Relaxed structures from a DFT study of the recoil ejection of Cl from the surface of Si0.5Ge0.5(100)-(2×1), with one H on each dimer atom, then modified (added HCl: 0.8 per nm²)

They can include metastable forms, forms that only their symmetry keeps from distorting, and reference structures, such as a clean host or a free molecule. Many lattices were held, and may come from another functional. Learned potentials proposed many of the starting structures, and made any amorphous part.

A slab (1 Cl, 28 Ge, 25 H and 28 Si atoms), relaxed in r2SCAN with the first 32 atoms held:
82
Lattice="11.0667 0 0 0 11.0667 0 0 0 25" pbc="T T F"
H 3.598 0.842 2.015
H 9.121 0.841 2.006
H 4.704 1.916 2.021
H 10.257 1.954 2.036
H 0.807 3.582 2.037
H 6.372 3.599 2.017
H 1.93 4.685 2.029
H 7.483 4.721 2.046
H 9.133 6.326 2.044
H 3.584 6.371 2
H 4.724 7.489 2.036
H 10.237 7.505 2.044
H 0.831 9.102 2.049
H 6.342 9.119 2.042
H 1.928 10.234 2.017
H 7.467 10.225 2.018
Ge 2.767 0 2.959
Ge 8.3 0 2.959
Si 0 2.767 2.959
Ge 5.533 2.767 2.959
Ge 2.767 5.533 2.959
Si 8.3 5.533 2.959
Si 0 8.3 2.959
Si 5.533 8.3 2.959
Si 1.383 1.383 4.343
Ge 6.917 1.383 4.343
Si 4.15 4.15 4.343
Ge 9.683 4.15 4.343
Si 1.383 6.917 4.343
Si 6.917 6.917 4.343
Ge 4.15 9.683 4.343
Ge 9.683 9.683 4.343
Si 2.729 2.79 5.673
Si 0.049 5.528 5.706
Ge 5.533 5.533 5.726
Ge 2.756 8.276 5.75
Si 8.28 8.291 5.688
Si 5.533 11.051 5.723
Ge 0 0.046 5.767
Ge 8.333 2.741 5.789
Ge 4.09 1.361 7.037
Ge 9.698 6.926 7.041
Si 1.367 4.123 7.098
Si 6.937 4.165 7.069
Si 1.401 9.706 7.07
Ge 6.914 9.662 7.132
Si 9.718 1.405 7.236
Ge 4.159 6.912 7.234
Ge 5.525 2.778 8.378
Si 8.282 5.55 8.373
Ge 0.031 8.372 8.45
Si 2.724 11.023 8.441
Si 0.045 2.795 8.56
Ge 2.709 5.463 8.6
Si 5.57 8.313 8.615
Ge 8.315 11.05 8.609
Si 1.418 1.331 9.849
Ge 6.833 1.44 9.938
Ge 9.635 4.244 9.867
Si 6.991 6.844 9.855
Si 9.736 9.644 9.938
Si 4.121 9.733 9.853
Ge 4.218 4.081 9.966
Ge 1.317 6.954 9.962
Si 4.993 0.454 11.11
Si 6.068 5.081 11.126
Ge 8.79 7.791 11.148
Si 10.985 0.113 11.197
Ge 3.247 2.183 11.17
Ge 7.778 3.325 11.177
Si 10.524 6.056 11.167
Ge 2.907 8.245 11.277
H 10.028 1.1 11.776
H 3.932 7.247 11.856
H 0.635 10.537 12.33
H 5.735 5.488 12.52
H 2.237 8.964 12.457
H 2.855 2.503 12.627
H 8.182 2.979 12.627
H 10.855 5.651 12.563
H 8.357 8.151 12.585
Cl 5.509 10.934 13.039
